Relaxed structures: I4/mmm Bi2O2Se(112) on F-43m BP(111)A

2 cells of Bi2O2Se(112) on 8 of BP(111)A, with [11-1] along [10-1]; the film is strained by +0.9% and −4.5% in the plane and +2.1% along its normal. The learned potential PET-MAD placed the film on the substrate, for up to three pairs of terminations. DFT then relaxed up to 6 Å on each side of the interface, with the rest of the substrate held and the rest of the film rigid, and the same atoms of each slab alone.

The interface (72 B, 36 Bi, 36 O, 72 P and 18 Se atoms), relaxed in r2SCAN+rVV10:
234
Lattice="6.4021 0 0 0 11.0887 0 0 0 60.48" pbc="T T F"
P 0.039 0.028 7.36
P 3.163 0.027 7.357
P 1.603 2.727 7.351
P 3.24 5.572 7.36
P 6.364 5.571 7.357
P 4.804 8.272 7.351
B 4.802 0.482 8.221
B 1.602 0.927 8.181
B 0.394 3.922 8.218
B 2.812 3.923 8.216
B 1.601 6.027 8.221
B 4.803 6.472 8.181
B 3.595 9.466 8.218
B 6.013 9.467 8.216
P 1.602 0.925 10.103
P 4.803 0.929 10.099
P 0.001 3.696 10.096
P 3.204 3.696 10.095
P 1.602 6.473 10.099
P 4.803 6.469 10.103
P 0.003 9.241 10.095
P 3.201 9.241 10.096
B 0.008 1.846 10.743
B 3.196 1.846 10.743
B 4.803 4.628 10.741
B 3.209 7.39 10.743
B 6.397 7.391 10.743
B 1.602 10.172 10.741
B 1.601 4.621 10.777
B 4.802 10.166 10.777
P 0 1.848 12.714
P 3.201 1.848 12.714
P 1.601 4.62 12.714
P 4.802 4.62 12.714
P 0 7.393 12.714
P 3.201 7.393 12.714
P 1.601 10.165 12.714
P 4.802 10.165 12.714
B 0 0 13.368
B 3.201 0 13.368
B 1.601 2.772 13.368
B 4.802 2.772 13.368
B 0 5.544 13.368
B 3.201 5.544 13.368
B 1.601 8.316 13.368
B 4.802 8.316 13.368
P 0 0 15.328
P 3.201 0 15.328
P 1.601 2.772 15.328
P 4.802 2.772 15.328
P 0 5.544 15.328
P 3.201 5.544 15.328
P 1.601 8.316 15.328
P 4.802 8.316 15.328
B 1.601 0.924 15.981
B 4.802 0.924 15.981
B 0 3.696 15.981
B 3.201 3.696 15.981
B 1.601 6.468 15.981
B 4.802 6.468 15.981
B 0 9.241 15.981
B 3.201 9.241 15.981
P 1.601 0.924 17.941
P 4.802 0.924 17.941
P 0 3.696 17.941
P 3.201 3.696 17.941
P 1.601 6.468 17.941
P 4.802 6.468 17.941
P 0 9.241 17.941
P 3.201 9.241 17.941
B 0 1.848 18.595
B 3.201 1.848 18.595
B 1.601 4.62 18.595
B 4.802 4.62 18.595
B 0 7.393 18.595
B 3.201 7.393 18.595
B 1.601 10.165 18.595
B 4.802 10.165 18.595
P 0 1.848 20.555
P 3.201 1.848 20.555
P 1.601 4.62 20.555
P 4.802 4.62 20.555
P 0 7.393 20.555
P 3.201 7.393 20.555
P 1.601 10.165 20.555
P 4.802 10.165 20.555
B 0 0 21.208
B 3.201 0 21.208
B 1.601 2.772 21.208
B 4.802 2.772 21.208
B 0 5.544 21.208
B 3.201 5.544 21.208
B 1.601 8.316 21.208
B 4.802 8.316 21.208
P 0 0 23.169
P 3.201 0 23.169
P 1.601 2.772 23.169
P 4.802 2.772 23.169
P 0 5.544 23.169
P 3.201 5.544 23.169
P 1.601 8.316 23.169
P 4.802 8.316 23.169
B 1.601 0.924 23.822
B 4.802 0.924 23.822
B 0 3.696 23.822
B 3.201 3.696 23.822
B 1.601 6.468 23.822
B 4.802 6.468 23.822
B 0 9.241 23.822
B 3.201 9.241 23.822
P 1.61 0.927 25.779
P 4.802 0.923 25.783
P 0.002 3.705 25.782
P 3.195 3.697 25.808
P 1.614 6.473 25.794
P 4.799 6.465 25.785
P 3.207 9.227 25.791
P 6.395 9.229 25.78
B 0.004 1.848 26.38
B 4.797 4.617 26.436
B 0.002 7.372 26.406
B 1.603 10.162 26.388
B 4.794 10.165 26.428
B 3.21 1.844 26.466
B 1.598 4.639 26.472
B 3.215 7.389 26.49
P 0.009 1.866 28.304
P 4.804 4.577 28.399
P 6.398 7.407 28.354
P 1.584 10.147 28.364
P 3.246 1.893 28.55
P 1.586 4.629 28.476
P 3.251 7.425 28.507
P 4.819 10.138 28.45
B 3.199 0.007 28.732
B 6.389 0.042 28.959
B 1.571 2.77 29.021
B 6.347 5.571 29.034
B 1.589 8.31 29.001
B 4.905 2.765 29.074
B 3.227 5.541 29.088
B 4.884 8.334 29.082
P 0.428 0.041 30.835
P 3.514 5.54 31.004
Se 5.913 5.595 31.13
Bi 0.693 2.711 31.24
Bi 0.727 8.486 31.218
O 3.039 4.289 31.752
O 3.001 6.76 31.78
Se 5.21 0.002 32.409
O 2.45 1.62 32.489
O 2.481 9.502 32.467
Bi 4.219 8.435 33.027
Bi 4.205 2.652 33.052
Bi 1.962 0.006 33.857
Bi 1.853 5.55 34.417
O 3.469 4.154 34.842
O 3.476 6.917 34.839
O 3.624 1.356 34.883
O 3.631 9.711 34.875
Se 0.313 2.846 35.036
Se 0.318 8.216 35.015
Bi 5.178 5.533 35.787
Bi 5.309 11.08 35.752
Bi 2.929 2.669 36.545
Bi 2.933 8.416 36.537
O 4.612 1.365 37.434
O 4.613 4.162 37.436
Se 1.409 5.531 37.438
O 4.612 6.909 37.434
O 4.613 9.707 37.436
Se 1.409 11.075 37.438
Bi 6.297 2.761 38.256
Bi 6.297 8.306 38.256
Bi 4.013 0.004 39.169
Bi 4.013 5.549 39.169
O 5.689 1.39 39.993
Se 2.485 2.758 39.996
O 5.688 4.137 39.992
O 5.689 6.934 39.993
Se 2.485 8.303 39.996
O 5.688 9.682 39.992
Bi 0.97 5.533 40.814
Bi 0.97 11.078 40.814
Bi 5.088 2.776 41.727
Bi 5.088 8.321 41.727
O 0.361 1.365 42.55
O 0.361 6.909 42.55
O 0.362 4.162 42.551
Se 3.561 5.531 42.554
O 0.362 9.707 42.551
Se 3.561 11.075 42.554
Bi 2.046 2.761 43.372
Bi 2.046 8.306 43.372
Bi 6.164 0.004 44.285
Bi 6.164 5.549 44.285
O 1.438 1.39 45.109
Se 4.636 2.758 45.112
O 1.437 4.137 45.108
O 1.438 6.934 45.109
Se 4.636 8.303 45.112
O 1.437 9.682 45.108
Bi 3.122 5.533 45.93
Bi 3.122 11.078 45.93
Bi 0.838 2.776 46.843
Bi 0.838 8.321 46.843
O 2.513 1.365 47.666
O 2.514 4.162 47.667
Se 5.712 5.531 47.67
O 2.513 6.909 47.666
O 2.514 9.707 47.667
Se 5.712 11.075 47.67
Bi 4.197 2.761 48.488
Bi 4.197 8.306 48.488
Bi 1.942 5.538 49.441
Bi 1.942 11.083 49.441
O 3.554 1.416 50.205
O 3.553 4.109 50.204
O 3.554 6.96 50.205
O 3.553 9.653 50.204
Se 0.359 2.762 50.288
Se 0.359 8.306 50.288
Bi 5.299 5.536 51.14
Bi 5.299 11.081 51.14
Bi 3.115 2.765 51.952
Bi 3.115 8.31 51.952
O 4.723 1.441 52.691
O 4.723 4.087 52.692
Se 1.4 5.533 52.684
O 4.723 6.986 52.691
O 4.723 9.632 52.692
Se 1.4 11.078 52.684
Bi 6.388 2.765 53.061
Bi 6.388 8.31 53.061

The strained slab of I4/mmm Bi2O2Se(112) alone (36 Bi, 36 O and 18 Se atoms), relaxed in r2SCAN+rVV10:
90
Lattice="6.4021 0 0 0 11.0887 0 0 0 34.56" pbc="T T F"
Bi 0.966 2.77 6.759
Bi 0.966 8.312 6.759
O 2.619 1.442 7.129
O 2.62 4.093 7.129
Se 5.923 5.538 7.149
O 2.62 6.985 7.129
O 2.62 9.637 7.129
Se 5.922 11.082 7.15
Bi 4.229 2.765 7.887
Bi 4.229 8.31 7.887
Bi 2.047 5.54 8.673
Bi 2.046 11.085 8.672
Se 0.574 2.766 9.524
Se 0.574 8.31 9.524
O 3.784 1.423 9.625
O 3.783 4.11 9.626
O 3.784 6.967 9.625
O 3.783 9.654 9.626
Bi 5.396 5.536 10.365
Bi 5.395 11.081 10.365
Bi 3.184 2.77 11.361
Bi 3.184 8.315 11.361
O 4.817 1.366 12.158
O 4.818 4.163 12.159
Se 1.614 5.531 12.162
O 4.817 6.91 12.158
O 4.818 9.707 12.159
Se 1.614 11.076 12.162
Bi 0.1 2.762 12.98
Bi 0.1 8.306 12.98
Bi 4.218 0.005 13.893
Bi 4.218 5.549 13.893
O 5.894 1.391 14.717
Se 2.69 2.759 14.72
O 5.893 4.138 14.716
O 5.894 6.935 14.717
Se 2.69 8.304 14.72
O 5.893 9.682 14.716
Bi 1.175 5.534 15.538
Bi 1.175 11.079 15.538
Bi 5.294 2.777 16.451
Bi 5.294 8.322 16.451
O 0.567 1.366 17.274
O 0.568 4.163 17.275
Se 3.766 5.531 17.278
O 0.567 6.91 17.274
O 0.568 9.707 17.275
Se 3.766 11.076 17.278
Bi 2.251 2.762 18.096
Bi 2.251 8.306 18.096
Bi 6.369 0.005 19.009
Bi 6.369 5.549 19.009
O 1.643 1.391 19.833
Se 4.842 2.759 19.836
O 1.642 4.138 19.831
O 1.643 6.935 19.833
Se 4.842 8.304 19.836
O 1.642 9.682 19.831
Bi 3.327 5.534 20.654
Bi 3.327 11.079 20.654
Bi 1.043 2.777 21.567
Bi 1.043 8.322 21.567
O 2.718 1.366 22.39
O 2.719 4.163 22.391
Se 5.917 5.531 22.394
O 2.718 6.91 22.39
O 2.719 9.707 22.391
Se 5.917 11.076 22.394
Bi 4.403 2.762 23.212
Bi 4.403 8.306 23.212
Bi 2.147 5.539 24.165
Bi 2.147 11.084 24.165
O 3.759 1.416 24.929
O 3.758 4.109 24.927
O 3.759 6.961 24.929
O 3.758 9.654 24.927
Se 0.564 2.763 25.012
Se 0.564 8.307 25.012
Bi 5.504 5.537 25.864
Bi 5.504 11.081 25.864
Bi 3.32 2.766 26.676
Bi 3.32 8.311 26.676
O 4.928 1.442 27.415
O 4.928 4.088 27.416
Se 1.605 5.534 27.407
O 4.928 6.986 27.415
O 4.928 9.632 27.416
Se 1.605 11.078 27.407
Bi 0.191 2.766 27.785
Bi 0.191 8.311 27.785

The interface (72 B, 36 Bi, 36 O, 72 P and 18 Se atoms), relaxed in r2SCAN+rVV10:
234
Lattice="6.4021 0 0 0 11.0887 0 0 0 60.48" pbc="T T F"
B 1.61 0.911 7.462
B 4.811 6.455 7.462
P 4.811 2.786 8.063
P 1.61 8.33 8.063
P 0.058 0.032 8.262
P 3.149 0.051 8.282
P 1.617 2.717 8.257
P 3.259 5.576 8.262
P 6.35 5.596 8.282
P 4.817 8.261 8.257
B 4.801 1.017 8.828
B 3.273 3.666 8.84
B 6.343 3.663 8.825
B 1.6 6.561 8.828
B 0.072 9.21 8.84
B 3.142 9.207 8.825
B 1.589 0.945 9.216
B 4.79 6.489 9.216
P 0.001 3.687 10.848
P 3.201 9.231 10.848
P 4.814 0.921 10.857
P 3.205 3.694 10.856
P 1.613 6.465 10.857
P 0.004 9.238 10.856
P 1.611 0.925 11.046
P 4.812 6.47 11.046
B 1.602 4.621 11.512
B 4.803 10.165 11.512
B 3.219 1.847 11.551
B 6.388 1.848 11.557
B 4.801 4.602 11.551
B 0.018 7.391 11.551
B 3.187 7.393 11.557
B 1.599 10.146 11.551
P 0 1.848 13.506
P 3.201 1.848 13.506
P 1.601 4.62 13.506
P 4.802 4.62 13.506
P 0 7.393 13.506
P 3.201 7.393 13.506
P 1.601 10.165 13.506
P 4.802 10.165 13.506
B 0 0 14.159
B 3.201 0 14.159
B 1.601 2.772 14.159
B 4.802 2.772 14.159
B 0 5.544 14.159
B 3.201 5.544 14.159
B 1.601 8.316 14.159
B 4.802 8.316 14.159
P 0 0 16.119
P 3.201 0 16.119
P 1.601 2.772 16.119
P 4.802 2.772 16.119
P 0 5.544 16.119
P 3.201 5.544 16.119
P 1.601 8.316 16.119
P 4.802 8.316 16.119
B 1.601 0.924 16.773
B 4.802 0.924 16.773
B 0 3.696 16.773
B 3.201 3.696 16.773
B 1.601 6.468 16.773
B 4.802 6.468 16.773
B 0 9.241 16.773
B 3.201 9.241 16.773
P 1.601 0.924 18.733
P 4.802 0.924 18.733
P 0 3.696 18.733
P 3.201 3.696 18.733
P 1.601 6.468 18.733
P 4.802 6.468 18.733
P 0 9.241 18.733
P 3.201 9.241 18.733
B 0 1.848 19.386
B 3.201 1.848 19.386
B 1.601 4.62 19.386
B 4.802 4.62 19.386
B 0 7.393 19.386
B 3.201 7.393 19.386
B 1.601 10.165 19.386
B 4.802 10.165 19.386
P 0 1.848 21.346
P 3.201 1.848 21.346
P 1.601 4.62 21.346
P 4.802 4.62 21.346
P 0 7.393 21.346
P 3.201 7.393 21.346
P 1.601 10.165 21.346
P 4.802 10.165 21.346
B 0 0 22
B 3.201 0 22
B 1.601 2.772 22
B 4.802 2.772 22
B 0 5.544 22
B 3.201 5.544 22
B 1.601 8.316 22
B 4.802 8.316 22
P 0 0 23.96
P 3.201 0 23.96
P 1.601 2.772 23.96
P 4.802 2.772 23.96
P 0 5.544 23.96
P 3.201 5.544 23.96
P 1.601 8.316 23.96
P 4.802 8.316 23.96
B 1.601 0.924 24.613
B 4.802 0.924 24.613
B 0 3.696 24.613
B 3.201 3.696 24.613
B 1.601 6.468 24.613
B 4.802 6.468 24.613
B 0 9.241 24.613
B 3.201 9.241 24.613
P 1.595 0.919 26.598
P 4.805 0.921 26.575
P 0.003 3.689 26.578
P 3.2 3.698 26.555
P 1.605 6.465 26.574
P 4.806 6.464 26.56
P 0.007 9.247 26.578
P 3.198 9.236 26.602
B 3.203 1.857 27.198
B 1.611 4.616 27.227
B 4.789 4.619 27.21
B 0.003 7.399 27.194
B 3.21 7.367 27.237
B 4.814 10.168 27.219
B 6.396 1.843 27.253
B 1.593 10.165 27.285
P 4.796 4.645 29.144
P 3.188 1.859 29.193
P 1.633 4.664 29.211
P 3.276 7.293 29.219
P 0.004 7.381 29.168
P 4.795 10.133 29.188
P 6.328 1.869 29.256
P 1.577 10.116 29.398
B 1.548 2.812 29.485
B 1.679 8.228 29.524
B 3.209 11.045 29.493
B 6.388 5.546 29.691
B 4.748 2.851 29.892
B 4.811 8.305 29.872
Bi 0.073 0.001 31.532
Se 4.821 8.341 31.933
Se 4.76 2.794 31.958
Bi 6.223 5.566 32.034
O 1.641 1.351 32.289
O 1.505 4.204 32.389
O 1.53 6.893 32.377
O 1.606 9.737 32.404
Bi 3.084 5.525 33.141
Bi 3.222 11.067 33.119
Bi 1.02 2.684 33.907
Bi 1.015 8.371 33.956
O 2.634 1.336 34.827
Se 5.798 11.064 34.835
O 2.598 4.123 34.862
O 2.597 6.898 34.874
O 2.658 9.681 34.856
Se 5.708 5.487 35.141
Bi 4.345 2.774 35.813
Bi 4.335 8.248 35.818
Bi 1.988 11.066 36.548
Bi 1.952 5.509 36.562
O 3.637 1.362 37.461
Se 0.433 2.731 37.464
O 3.636 4.109 37.46
O 3.637 6.907 37.461
Se 0.433 8.275 37.464
O 3.636 9.654 37.46
Bi 5.32 5.506 38.282
Bi 5.32 11.05 38.282
Bi 3.036 2.749 39.195
Bi 3.036 8.293 39.195
O 4.711 1.337 40.018
O 4.712 4.134 40.019
Se 1.508 5.503 40.022
O 4.711 6.882 40.018
O 4.712 9.679 40.019
Se 1.508 11.047 40.022
Bi 6.396 2.733 40.84
Bi 6.396 8.278 40.84
Bi 4.112 5.521 41.753
Bi 4.112 11.065 41.753
O 5.788 1.362 42.577
Se 2.584 2.731 42.58
O 5.787 4.109 42.576
O 5.788 6.907 42.577
Se 2.584 8.275 42.58
O 5.787 9.654 42.576
Bi 1.069 5.506 43.398
Bi 1.069 11.05 43.398
Bi 5.188 2.749 44.311
Bi 5.188 8.293 44.311
O 0.461 1.337 45.134
O 0.462 4.134 45.135
Se 3.66 5.503 45.138
O 0.461 6.882 45.134
O 0.462 9.679 45.135
Se 3.66 11.047 45.138
Bi 2.145 2.733 45.956
Bi 2.145 8.278 45.956
Bi 6.263 5.521 46.869
Bi 6.263 11.065 46.869
O 1.538 1.362 47.693
Se 4.736 2.731 47.696
O 1.536 4.109 47.692
O 1.538 6.907 47.693
Se 4.736 8.275 47.696
O 1.536 9.654 47.692
Bi 3.221 5.506 48.514
Bi 3.221 11.05 48.514
Bi 0.966 2.739 49.467
Bi 0.966 8.283 49.467
O 2.577 1.309 50.23
O 2.577 4.16 50.231
O 2.577 6.853 50.23
O 2.577 9.704 50.231
Se 5.784 5.506 50.314
Se 5.784 11.05 50.314
Bi 4.322 2.736 51.166
Bi 4.322 8.281 51.166
Bi 2.139 5.51 51.978
Bi 2.139 11.054 51.978
O 3.747 1.287 52.718
Se 0.424 2.733 52.71
O 3.746 4.186 52.717
O 3.747 6.832 52.718
Se 0.424 8.278 52.71
O 3.746 9.73 52.717
Bi 5.411 5.51 53.087
Bi 5.411 11.054 53.087
